Relaxed structures from a DFT study of an O vacancy near the interface of HfO2/SiO2 on Si(001)

They can include metastable forms and reference structures, such as a clean host or a free molecule. Learned potentials proposed many of the starting structures, and made any amorphous part.

A reaction's end (H5Hf33O129Si122, charge +1), relaxed in r2SCAN:
289
Lattice="10.8885 0 0 0 10.8885 0 1.0762 -0.3654 37.9438" pbc="T T T"
O 2.861 2.739 0.108
O 8.329 8.118 0.141
Si 9.458 9.288 0.238
Si 4.041 3.863 0.271
Si 1.604 1.744 0.417
Si 2.01 7.073 0.369
Si 4.112 9.404 0.401
Si 7.205 6.986 0.466
Si 7.515 1.808 0.56
Si 9.188 3.586 0.59
Si 0.244 8.17 1.522
Si 2.837 0.063 1.604
Si 5.679 2.792 1.64
Si 8.488 0.03 1.702
Si 3.036 5.476 1.699
Si 5.643 8.208 1.722
Si 0.11 2.779 1.842
Si 8.313 5.399 1.769
Si 4.279 1.39 2.966
Si 9.789 6.809 2.976
Si 1.536 9.544 2.986
Si 7.041 9.582 3.034
Si 6.936 4.117 3.14
Si 1.57 4.173 3.057
Si 4.353 6.814 3.109
Si 9.793 1.305 3.179
Si 5.637 0.037 4.372
Si 8.357 2.718 4.423
Si 2.936 2.751 4.364
Si 0.22 5.505 4.423
Si 2.92 8.198 4.369
Si 8.411 8.176 4.356
Si 0.265 -0.04 4.482
Si 5.654 5.477 4.519
Si 1.615 1.383 5.778
Si 6.99 1.374 5.769
Si 4.261 4.091 5.79
Si 9.742 4.102 5.76
Si 7.066 6.846 5.792
Si 1.576 6.856 5.769
Si 9.743 9.508 5.784
Si 4.292 9.551 5.75
Si 2.959 0.026 7.149
Si 8.37 0.007 7.102
Si 0.221 2.739 7.12
Si 5.645 2.738 7.128
Si 2.918 5.481 7.122
Si 5.669 8.199 7.126
Si 8.401 5.458 7.152
Si 0.214 8.169 7.153
Si 4.324 1.385 8.515
Si 9.725 1.369 8.466
Si 1.571 4.123 8.48
Si 7.008 4.09 8.489
Si 4.302 6.817 8.484
Si 9.754 6.815 8.528
Si 1.579 9.536 8.492
Si 7.036 9.555 8.493
Si 11.065 -0.013 9.823
Si 8.355 2.713 9.844
Si 2.964 2.791 9.826
Si 5.702 0.027 9.864
Si 5.657 5.453 9.855
Si 11.11 5.45 9.876
Si 2.959 8.186 9.853
Si 8.376 8.186 9.868
Si 1.574 1.386 11.067
Si 9.695 4.091 11.186
Si 1.595 6.825 11.217
Si 6.998 6.826 11.216
Si 4.363 9.537 11.2
Si 7.036 1.361 11.281
Si 4.324 4.11 11.266
Si 9.714 9.543 11.262
Si 2.977 0.092 12.401
Si 11.071 2.66 12.425
Si 5.684 2.731 12.65
Si 2.974 5.516 12.606
Si 8.355 5.475 12.563
Si 5.688 8.179 12.64
Si 11.117 8.18 12.577
Si 8.337 -0.035 12.696
Si 1.535 4.043 13.71
Si 1.68 9.61 13.747
Si 4.289 1.316 13.935
Si 9.799 1.329 13.923
Si 9.742 6.822 13.937
Si 7.029 4.129 14.004
Si 4.265 6.907 14.063
Si 7.009 9.486 14.162
Si 2.627 2.517 15.065
Si 10.947 5.187 15.075
Si 0.568 0.186 15.165
Si 8.74 2.984 15.165
Si 3.287 8.768 15.222
Si 5.099 10.401 15.247
Si 5.872 5.747 15.318
Si 8.244 7.846 15.468
O 1.577 1.39 15.629
O 9.852 4.09 15.691
O 7.064 6.764 15.782
H 0.844 5.809 16.166
O 3.054 3.344 16.405
O 8.155 2.213 16.485
O 11.198 10.242 16.567
H 5.368 -0.055 16.651
O 5.179 5.336 16.74
O 2.49 8.637 16.69
O 8.906 8.089 16.97
Si 1.281 9.346 17.526
Si 2.587 3.382 17.948
Si 7.871 2.671 18.001
O 6.447 3.442 18.014
O 10.029 5.902 18.018
O 1.063 3.969 18.094
Si 5.321 4.593 18.151
Si 9.789 7.495 18.199
O 11.225 8.238 18.238
O 9.214 3.456 18.511
O 2.675 1.892 18.552
Si 10.492 4.475 18.645
O 3.817 4.202 18.653
O 1.959 10.245 18.698
O 7.578 1.38 18.907
O 5.954 5.522 19.33
Si 2.058 0.756 19.494
O 9.02 7.723 19.652
O 11.441 1.278 19.872
O 6.714 10.021 20.001
Si 7.568 0.506 20.241
O 10.705 4.7 20.234
O 9.144 0.216 20.57
Si 6.369 5.127 20.842
O 2.92 0.589 20.856
Si 10.438 1.01 21.081
O 7.814 4.481 21.161
Si 9.207 7.952 21.243
Hf 6.019 8.744 21.304
O 5.259 4.097 21.473
O 7.026 1.246 21.57
O 6.366 6.599 21.554
O 10.354 8.932 21.641
O 3.27 5.737 21.724
Hf 9.717 4.433 21.838
O 4.168 8.214 21.897
O 10.069 2.38 21.957
O 9.334 6.538 22.098
O 7.859 8.501 22.082
O 2.771 3.147 22.199
Si 3.866 4.322 22.226
O 1.572 7.672 22.166
O 11.188 0.276 22.328
Si 3.041 7.179 22.395
O 5.458 10.22 22.582
Hf 3.069 1.011 22.764
Hf 0.717 9.207 23.126
O 11.258 4.795 23.208
Hf 7.586 6.587 23.34
O 2.627 9.927 23.331
Hf 6.539 0.882 23.441
O 4.833 1.924 23.512
O 1.576 1.801 23.823
O 3.828 4.536 23.898
O 6.451 4.964 23.854
Hf 10.42 1.504 23.979
O 8.377 1.959 23.99
O 8.855 4.85 24.017
O 3.375 7.204 24.08
O 5.905 7.593 24.087
Hf 1.817 3.813 24.199
Hf 4.507 9.201 24.179
O 11.47 7.793 24.666
O 10.553 10.515 24.674
Hf 10.445 6.014 24.788
O 8.745 7.383 24.822
O 6.333 10.18 24.882
Hf 7.498 3.591 25.023
Hf 5.03 5.902 25.006
O 3.75 0.335 25.085
O 10.918 2.973 25.361
O 6.522 1.701 25.518
O 1.385 5.461 25.505
Hf 4.496 2.231 25.681
O 2.679 3.043 25.934
O 5.572 4.011 26.021
Hf 2.206 7.33 26.002
H 8.625 9.557 26.031
O 3.774 8.818 26.088
O 6.67 6.271 26.346
O 3.759 6.014 26.527
Hf 7.22 -0.091 26.577
O 9.896 6.03 26.749
Hf 10.448 10.219 26.709
O 1.222 0.768 26.801
O 9.101 0.906 26.815
Hf 8.275 7.533 26.784
O 1.343 9.14 26.78
O 7.979 3.759 26.918
Hf 2.94 10.55 26.875
Hf 1.039 2.742 27.216
O 4.347 1.191 27.421
O 6.841 9.011 27.537
O 9.929 8.429 27.628
Hf 6.473 4.928 27.919
O 10.294 3.649 28.123
O 2.021 7.035 28.073
O 7.001 1.103 28.205
Hf 8.709 2.313 28.308
O 2.19 3.95 28.346
O 8.047 6.195 28.546
O 4.841 3.84 28.623
Hf 3.415 5.603 28.562
Hf 9.89 5.568 28.776
O 5.261 6.539 28.794
O 2.679 9.796 28.838
O 10.655 10.448 28.815
Hf 11.681 8.552 28.885
Hf 5.431 1.912 29.195
O 0.987 1.909 29.32
Hf 5.79 8.505 29.3
O 7.308 3.445 29.354
O 5.29 10.542 29.592
O 10.879 6.943 29.831
O 3.651 1.535 30.009
O 9.243 1.817 30.183
Hf 2.359 3.068 30.211
O 7.355 8.299 30.33
O 2.841 5.21 30.408
Hf 10.902 0.515 30.55
Hf 3.512 10.355 30.521
O 9.565 4.566 30.71
O 4.415 8.51 30.837
O 0.89 9.315 30.81
O 5.838 2.492 31.231
Hf 7.895 3.209 31.37
O 1.881 0.805 31.628
O 1.061 3.664 31.689
Si 7.691 8.406 31.908
O 3.523 3.438 32.041
Si 10.579 4.475 31.97
O 7.063 4.908 32.03
O 9.153 7.822 32.127
Hf 11.139 7.901 32.143
O 9.869 0.057 32.22
O 2.38 7.246 32.251
O 7.446 9.935 32.349
Si 4.814 2.604 32.509
Hf 2.531 5.219 32.491
O 11.218 5.844 32.515
O 7.827 1.687 32.591
O 6.485 7.565 32.695
O 3.196 9.835 32.697
Si 8.419 0.227 32.917
O 4.207 1.138 32.877
O 4.708 5.936 32.921
Hf 4.066 7.969 32.931
Si 2.71 0.467 33.008
O 9.748 3.603 33.074
Si 6.365 5.917 33.059
O 5.437 3.313 33.834
O 11.146 8.755 33.892
O 1.9 0.766 34.332
O 2.39 5.232 34.431
O 8.296 0.087 34.539
O 7.19 5.83 34.46
Si 9.975 3.45 34.746
O 3.428 7.627 34.781
O 11.5 2.887 35.058
O 8.762 2.536 35.248
O 9.238 7.482 35.191
O 3.475 2.543 35.302
O 9.641 4.938 35.267
Si 10.72 8.177 35.347
Si 5.107 2.791 35.37
Si 2.432 6.497 35.443
O 6.193 1.559 35.492
Si 1.946 1.957 35.451
Si 8.473 6.073 35.452
Si 7.809 1.249 35.559
O 11.816 7.044 35.688
O 5.442 3.803 36.599
O 10.773 9.262 36.574
O 1.858 1.274 36.91
O 2.849 5.926 36.897
O 7.845 6.019 36.942
O 8.155 0.791 37.052
H 5.835 9.611 37.132
H 10.742 3.632 37.196
O 4.106 7.904 37.858

A reaction's end (H5Hf33O129Si122, charge +1), relaxed in r2SCAN:
289
Lattice="10.8885 0 0 0 10.8885 0 1.0762 -0.3654 37.9438" pbc="T T T"
O 2.862 2.744 0.109
O 8.33 8.12 0.142
Si 9.458 9.292 0.236
Si 4.04 3.869 0.271
Si 1.601 1.753 0.415
Si 2.007 7.075 0.37
Si 4.109 9.406 0.399
Si 7.204 6.99 0.466
Si 7.516 1.816 0.556
Si 9.188 3.593 0.588
Si 0.243 8.175 1.523
Si 2.834 0.067 1.6
Si 5.679 2.796 1.638
Si 8.487 0.035 1.698
Si 3.035 5.48 1.701
Si 5.642 8.213 1.72
Si 0.109 2.786 1.843
Si 8.312 5.404 1.769
Si 4.279 1.393 2.963
Si 9.789 6.812 2.975
Si 1.537 9.548 2.984
Si 7.041 9.586 3.032
Si 6.937 4.12 3.139
Si 1.571 4.176 3.058
Si 4.354 6.818 3.109
Si 9.793 1.307 3.177
Si 5.638 0.041 4.37
Si 8.358 2.72 4.422
Si 2.937 2.753 4.363
Si 0.221 5.509 4.423
Si 2.922 8.202 4.368
Si 8.412 8.18 4.354
Si 0.265 -0.037 4.48
Si 5.655 5.481 4.518
Si 4.294 9.554 5.749
Si 1.617 1.385 5.776
Si 6.992 1.376 5.767
Si 4.263 4.094 5.788
Si 9.743 4.104 5.759
Si 7.068 6.848 5.791
Si 1.578 6.859 5.768
Si 9.745 9.51 5.782
Si 2.961 0.028 7.148
Si 8.372 0.009 7.101
Si 0.223 2.741 7.119
Si 5.647 2.74 7.126
Si 2.921 5.484 7.121
Si 5.671 8.202 7.125
Si 8.403 5.46 7.15
Si 0.216 8.171 7.151
Si 4.328 1.386 8.513
Si 9.728 1.371 8.466
Si 1.575 4.125 8.479
Si 7.01 4.092 8.488
Si 4.305 6.819 8.483
Si 9.757 6.817 8.526
Si 1.582 9.538 8.491
Si 7.039 9.556 8.492
Si 11.068 -0.012 9.822
Si 8.357 2.715 9.843
Si 2.968 2.792 9.825
Si 5.705 0.029 9.862
Si 5.66 5.455 9.854
Si 11.113 5.452 9.874
Si 2.962 8.188 9.852
Si 8.379 8.186 9.867
Si 1.579 1.386 11.064
Si 9.699 4.092 11.184
Si 1.598 6.826 11.216
Si 7.003 6.825 11.216
Si 4.368 9.539 11.198
Si 7.039 1.362 11.28
Si 4.329 4.111 11.265
Si 9.718 9.542 11.261
Si 2.982 0.093 12.4
Si 11.076 2.662 12.421
Si 2.978 5.518 12.604
Si 8.36 5.473 12.565
Si 5.694 8.181 12.637
Si 11.121 8.179 12.578
Si 8.341 -0.036 12.693
Si 5.689 2.732 12.65
Si 1.538 4.044 13.707
Si 1.687 9.608 13.744
Si 4.294 1.317 13.934
Si 9.807 1.326 13.916
Si 9.746 6.821 13.939
Si 7.037 4.124 14.009
Si 4.272 6.908 14.058
Si 7.015 9.486 14.161
Si 2.629 2.517 15.061
Si 10.95 5.184 15.075
Si 0.574 0.183 15.161
Si 8.75 2.974 15.167
Si 3.296 8.768 15.218
Si 5.105 10.403 15.245
Si 5.879 5.749 15.312
Si 8.248 7.847 15.47
O 1.581 1.389 15.625
O 9.858 4.085 15.696
O 7.069 6.764 15.786
H 0.846 5.805 16.168
O 3.046 3.347 16.404
O 8.183 2.186 16.488
H 5.374 -0.055 16.649
O 11.206 10.241 16.564
O 5.177 5.335 16.73
O 2.501 8.64 16.687
O 8.912 8.093 16.973
Si 1.293 9.349 17.523
Si 2.58 3.383 17.946
Si 7.867 2.659 17.992
O 6.426 3.402 17.961
O 10.032 5.911 18.027
O 1.054 3.967 18.098
Si 5.32 4.57 18.127
Si 9.799 7.505 18.2
O 11.238 8.239 18.234
O 9.189 3.476 18.509
O 2.671 1.896 18.555
O 3.815 4.203 18.645
Si 10.482 4.476 18.642
O 1.966 10.247 18.696
O 7.586 1.393 18.935
O 5.99 5.472 19.307
Si 2.063 0.755 19.497
O 9.042 7.747 19.657
O 11.446 1.269 19.885
O 6.706 10.037 20.018
O 10.69 4.684 20.236
Si 7.577 0.51 20.265
O 9.153 0.21 20.587
Si 6.35 5.096 20.83
O 2.932 0.588 20.854
Si 10.449 1.002 21.101
O 7.794 4.484 21.228
Si 9.202 7.952 21.252
Hf 5.986 8.773 21.319
O 5.226 4.082 21.449
O 6.339 6.579 21.529
O 7.043 1.242 21.6
O 3.238 5.73 21.722
O 4.134 8.194 21.738
O 10.32 8.936 21.718
Hf 9.726 4.415 21.847
O 10.084 2.37 21.974
O 9.332 6.527 22.087
O 7.838 8.473 22.079
O 2.76 3.137 22.213
Si 3.846 4.324 22.226
O 1.561 7.676 22.172
O 11.206 0.27 22.343
Si 3.043 7.194 22.363
O 5.424 10.23 22.609
Hf 3.094 1.001 22.762
Hf 0.747 9.219 23.142
O 11.244 4.763 23.214
Hf 7.527 6.525 23.248
O 2.668 9.919 23.348
Hf 6.551 0.889 23.476
O 4.83 1.919 23.523
O 1.593 1.762 23.845
O 6.418 4.927 23.818
O 3.818 4.55 23.893
Hf 10.425 1.478 24.023
O 8.402 2.004 23.989
O 3.399 7.245 24.049
O 5.912 7.586 24.044
O 8.824 4.953 24.059
Hf 1.827 3.777 24.201
Hf 4.524 9.227 24.249
H 8.875 8.515 24.572
O 8.728 7.566 24.746
O 11.456 7.801 24.677
O 10.51 10.464 24.683
Hf 10.493 6.006 24.782
O 6.411 10.158 24.878
Hf 7.498 3.606 25.036
Hf 5.034 5.902 24.999
O 3.81 0.304 25.124
O 10.936 2.985 25.352
O 6.539 1.719 25.502
O 1.403 5.462 25.487
Hf 4.521 2.221 25.713
O 2.693 3.042 25.929
O 5.578 4.025 26.019
Hf 2.213 7.344 26.019
O 3.768 8.808 26.119
O 6.725 6.271 26.298
O 3.77 6.028 26.517
Hf 7.283 -0.163 26.607
O 9.837 6.026 26.676
O 1.23 0.776 26.788
O 9.16 0.973 26.791
O 1.327 9.133 26.798
Hf 10.361 10.175 26.754
O 7.986 3.768 26.927
Hf 8.249 7.611 26.88
Hf 2.915 10.561 26.901
Hf 1.042 2.735 27.22
O 4.328 1.213 27.454
O 6.763 8.985 27.553
O 9.973 8.313 27.704
Hf 6.497 4.939 27.916
O 10.314 3.692 28.125
O 2.017 7.004 28.069
O 7.039 1.087 28.222
Hf 8.723 2.322 28.298
O 2.213 3.926 28.345
O 4.864 3.848 28.603
Hf 3.437 5.575 28.558
O 8.062 6.22 28.569
Hf 9.923 5.619 28.747
O 5.27 6.539 28.784
O 2.691 9.798 28.848
O 10.626 10.423 28.829
Hf 0.823 8.543 28.905
Hf 5.452 1.902 29.194
O 0.989 1.897 29.311
Hf 5.754 8.506 29.331
O 7.307 3.454 29.351
O 5.29 10.555 29.624
O 10.929 6.937 29.884
O 3.662 1.546 30.024
O 9.259 1.837 30.183
Hf 2.356 3.06 30.218
O 7.342 8.308 30.33
O 2.861 5.206 30.404
Hf 3.504 10.377 30.541
Hf 10.892 0.519 30.552
O 9.561 4.599 30.691
O 0.909 9.333 30.823
O 4.387 8.516 30.853
O 5.834 2.513 31.23
Hf 7.896 3.229 31.361
O 1.879 0.827 31.634
O 1.051 3.683 31.675
Si 7.686 8.418 31.907
Si 10.569 4.497 31.954
O 7.06 4.924 32.029
O 3.509 3.44 32.054
O 9.15 7.837 32.121
Hf 11.137 7.904 32.136
O 9.864 0.065 32.222
O 2.375 7.251 32.257
O 7.44 9.948 32.342
Si 4.811 2.615 32.508
Hf 2.519 5.225 32.489
O 11.213 5.851 32.53
O 7.824 1.701 32.578
O 6.482 7.579 32.698
O 3.187 9.849 32.71
Si 8.41 0.241 32.911
O 4.208 1.146 32.88
O 4.704 5.95 32.924
Hf 4.054 7.976 32.946
Si 2.707 0.483 33.016
O 9.739 3.618 33.056
Si 6.361 5.931 33.059
O 5.433 3.325 33.835
O 11.145 8.754 33.892
O 1.894 0.781 34.338
O 2.39 5.236 34.43
O 8.284 0.1 34.533
O 7.181 5.841 34.463
Si 9.967 3.464 34.73
O 3.414 7.634 34.793
O 11.492 2.902 35.05
O 8.755 2.548 35.235
O 9.229 7.493 35.193
O 3.47 2.558 35.304
O 9.634 4.949 35.257
Si 10.716 8.179 35.345
Si 5.102 2.805 35.37
Si 8.466 6.082 35.45
Si 2.421 6.497 35.447
O 6.187 1.572 35.494
Si 1.939 1.976 35.451
Si 7.804 1.263 35.553
O 11.804 7.039 35.692
O 5.438 3.815 36.601
O 10.774 9.265 36.573
O 1.849 1.295 36.911
O 2.84 5.925 36.901
O 7.844 6.022 36.943
O 8.157 0.804 37.046
H 5.831 9.612 37.129
H 10.742 3.639 37.194
O 4.105 7.903 37.858

A reaction's end (H5Hf33O129Si122, charge +1), relaxed in r2SCAN:
289
Lattice="10.8885 0 0 0 10.8885 0 1.0762 -0.3654 37.9438" pbc="T T T"
O 2.863 2.741 0.108
O 8.326 8.12 0.148
Si 9.461 9.285 0.24
Si 4.039 3.868 0.272
Si 1.603 1.747 0.413
Si 2.008 7.067 0.362
Si 4.108 9.401 0.4
Si 7.204 6.987 0.474
Si 7.512 1.812 0.564
Si 9.186 3.589 0.591
Si 0.244 8.165 1.522
Si 2.834 0.062 1.601
Si 5.676 2.795 1.643
Si 8.486 0.03 1.699
Si 3.032 5.477 1.702
Si 5.638 8.209 1.724
Si 0.108 2.78 1.842
Si 8.312 5.399 1.775
Si 4.276 1.39 2.966
Si 9.788 6.808 2.979
Si 1.533 9.543 2.985
Si 7.038 9.583 3.034
Si 6.933 4.118 3.145
Si 1.567 4.172 3.059
Si 4.349 6.815 3.112
Si 9.79 1.305 3.179
Si 5.634 0.037 4.372
Si 2.932 2.75 4.366
Si 8.354 2.717 4.426
Si 0.218 5.504 4.426
Si 2.917 8.199 4.372
Si 8.408 8.177 4.356
Si 0.261 -0.041 4.482
Si 5.649 5.478 4.522
Si 1.611 1.382 5.779
Si 6.986 1.373 5.771
Si 4.257 4.09 5.792
Si 9.738 4.101 5.762
Si 7.062 6.846 5.794
Si 1.573 6.856 5.772
Si 9.739 9.507 5.785
Si 4.289 9.551 5.752
Si 8.365 0.005 7.105
Si 0.217 2.737 7.122
Si 5.641 2.737 7.13
Si 2.913 5.48 7.125
Si 5.665 8.199 7.128
Si 2.955 0.025 7.151
Si 8.397 5.458 7.154
Si 0.209 8.168 7.155
Si 4.319 1.385 8.518
Si 9.721 1.368 8.468
Si 1.566 4.122 8.485
Si 7.004 4.09 8.492
Si 4.298 6.816 8.485
Si 9.748 6.814 8.531
Si 1.574 9.535 8.494
Si 7.03 9.554 8.497
Si 11.06 -0.014 9.825
Si 8.351 2.712 9.847
Si 2.959 2.789 9.831
Si 5.696 0.028 9.867
Si 11.103 5.449 9.88
Si 5.651 5.452 9.857
Si 2.954 8.184 9.853
Si 8.37 8.184 9.873
Si 1.568 1.384 11.072
Si 9.691 4.087 11.192
Si 1.589 6.824 11.219
Si 6.99 6.823 11.219
Si 4.355 9.536 11.2
Si 7.031 1.362 11.284
Si 4.32 4.109 11.271
Si 9.709 9.542 11.265
Si 2.967 0.086 12.406
Si 11.069 2.66 12.434
Si 2.968 5.516 12.61
Si 8.343 5.467 12.567
Si 5.68 8.18 12.639
Si 11.113 8.179 12.579
Si 8.332 -0.035 12.698
Si 5.678 2.729 12.655
Si 1.536 4.04 13.723
Si 1.67 9.608 13.758
Si 4.284 1.31 13.934
Si 9.793 1.328 13.928
Si 9.735 6.816 13.93
Si 7.017 4.126 14.019
Si 4.254 6.914 14.064
Si 7.002 9.486 14.159
Si 2.63 2.509 15.075
Si 10.941 5.187 15.075
Si 0.559 0.187 15.176
Si 8.734 2.981 15.173
Si 3.278 8.772 15.234
Si 5.856 5.756 15.321
Si 5.094 10.4 15.251
Si 8.237 7.843 15.454
O 1.572 1.389 15.635
O 9.847 4.09 15.695
O 7.058 6.763 15.781
H 0.837 5.816 16.163
O 3.077 3.31 16.425
O 8.164 2.205 16.5
O 11.193 10.252 16.584
H 5.367 -0.053 16.652
O 5.145 5.377 16.745
O 2.485 8.651 16.707
O 8.909 8.091 16.95
Si 1.274 9.356 17.545
Si 7.87 2.7 18.002
Si 2.597 3.371 17.963
O 6.466 3.504 17.973
O 10.036 5.904 18.006
O 1.072 3.964 18.082
Si 5.316 4.625 18.148
Si 9.78 7.495 18.183
O 11.21 8.246 18.248
O 9.226 3.461 18.512
O 2.67 1.894 18.604
Si 10.505 4.479 18.633
O 3.824 4.2 18.662
O 1.945 10.249 18.726
O 7.526 1.445 18.94
O 5.944 5.548 19.335
Si 2.064 0.748 19.543
O 8.974 7.708 19.621
O 0.571 1.267 19.962
O 6.7 10.065 20.003
O 10.73 4.709 20.22
Si 7.552 0.549 20.258
O 9.131 0.251 20.544
Si 6.396 5.151 20.835
O 2.926 0.564 20.902
Si 10.413 1.005 21.13
O 7.846 4.505 21.127
Si 9.207 7.962 21.202
Hf 6.045 8.779 21.308
O 5.311 4.101 21.479
O 6.409 6.627 21.548
O 10.408 8.912 21.511
O 7.051 1.26 21.617
O 3.324 5.721 21.693
Hf 9.741 4.471 21.825
O 4.199 8.222 21.896
O 10.081 2.401 21.997
O 9.34 6.565 22.086
O 1.624 7.652 22.057
O 7.894 8.552 22.073
O 2.817 3.139 22.21
Si 3.916 4.314 22.232
O 11.038 0.234 22.424
Si 3.084 7.156 22.362
O 5.433 10.258 22.573
Hf 3.113 1.022 22.804
Hf 0.757 9.127 23.027
O 11.288 4.838 23.17
Hf 7.601 6.61 23.349
O 2.597 9.922 23.312
Hf 6.543 0.888 23.486
O 4.864 1.966 23.532
O 1.554 1.79 23.784
O 6.47 4.987 23.849
O 3.854 4.556 23.895
Hf 10.393 1.586 23.991
O 8.395 1.994 24.015
O 8.865 4.878 24.015
O 3.373 7.204 24.044
O 5.91 7.604 24.072
Hf 4.487 9.189 24.136
Hf 1.835 3.829 24.183
O 11.484 7.804 24.592
O 10.312 10.452 24.714
Hf 10.453 6.016 24.78
O 8.77 7.445 24.811
H 9.404 10.056 24.77
O 6.313 10.147 24.864
O 3.765 0.336 25.035
Hf 5.046 5.92 25.005
Hf 7.491 3.614 25.051
O 10.949 3.101 25.272
O 6.543 1.697 25.522
O 1.41 5.491 25.469
Hf 4.504 2.246 25.701
O 2.661 3.01 25.905
O 5.576 4.021 26.008
Hf 2.18 7.347 26
O 3.743 8.805 26.04
O 6.698 6.263 26.333
O 3.758 6.048 26.509
Hf 7.033 -0.216 26.641
O 1.317 0.74 26.702
O 9.922 6.073 26.734
Hf 8.31 7.546 26.789
O 1.287 9.147 26.803
O 8.002 3.796 26.931
Hf 10.399 10.336 26.929
Hf 2.971 10.533 26.855
O 9.796 1.402 26.984
Hf 0.931 2.686 27.181
O 4.415 1.146 27.403
O 6.761 8.912 27.523
O 9.919 8.416 27.727
Hf 6.492 4.943 27.938
O 1.976 6.985 28.061
O 7.164 1.134 28.168
O 10.357 3.815 28.212
O 2.2 3.86 28.295
Hf 8.805 2.431 28.369
Hf 3.39 5.526 28.506
O 8.059 6.22 28.548
O 4.86 3.793 28.573
Hf 9.931 5.689 28.807
O 5.237 6.493 28.801
O 2.719 9.777 28.82
Hf 0.845 8.558 28.919
O 10.638 10.43 28.932
Hf 5.508 1.895 29.18
O 0.975 1.872 29.305
Hf 5.771 8.445 29.329
O 7.295 3.491 29.392
O 5.332 10.526 29.572
O 10.94 7.006 29.945
O 3.699 1.53 29.977
Hf 2.361 3.034 30.179
O 9.285 1.892 30.265
O 7.349 8.265 30.344
O 2.831 5.184 30.365
Hf 3.536 10.369 30.508
Hf 10.919 0.55 30.634
O 9.551 4.65 30.725
O 4.415 8.516 30.846
O 0.974 9.358 30.847
O 5.853 2.496 31.226
Hf 7.904 3.239 31.398
O 1.917 0.86 31.631
O 1.053 3.67 31.65
Si 7.7 8.419 31.917
O 3.529 3.438 32.019
Si 10.585 4.497 31.959
O 7.064 4.937 32.046
O 9.17 7.857 32.138
Hf 11.163 7.907 32.131
O 2.398 7.248 32.237
O 9.874 0.083 32.277
O 7.452 9.959 32.317
Si 4.827 2.622 32.501
Hf 2.537 5.219 32.463
O 11.243 5.847 32.533
O 7.815 1.707 32.619
O 6.495 7.593 32.724
O 3.216 9.859 32.687
Si 8.401 0.245 32.934
O 4.236 1.156 32.89
O 4.713 5.958 32.916
Hf 4.064 7.98 32.946
Si 2.742 0.49 33.011
O 9.752 3.615 33.061
Si 6.367 5.942 33.075
O 5.433 3.341 33.831
O 11.168 8.744 33.898
O 1.916 0.776 34.328
O 2.409 5.231 34.408
O 7.18 5.842 34.48
O 8.256 0.077 34.551
Si 9.974 3.453 34.735
O 3.415 7.634 34.785
O 11.501 2.894 35.049
O 8.771 2.526 35.237
O 9.241 7.483 35.197
O 3.473 2.563 35.302
O 9.633 4.935 35.264
Si 10.729 8.166 35.346
Si 1.948 1.969 35.447
Si 5.103 2.815 35.367
Si 2.43 6.485 35.435
O 6.185 1.583 35.493
Si 8.472 6.077 35.46
Si 7.797 1.258 35.562
O 11.811 7.018 35.69
O 5.436 3.821 36.602
O 10.786 9.25 36.576
O 1.858 1.284 36.906
O 2.854 5.916 36.89
O 7.85 6.016 36.952
O 8.143 0.803 37.056
H 5.832 9.609 37.132
H 10.738 3.635 37.197
O 4.103 7.9 37.856
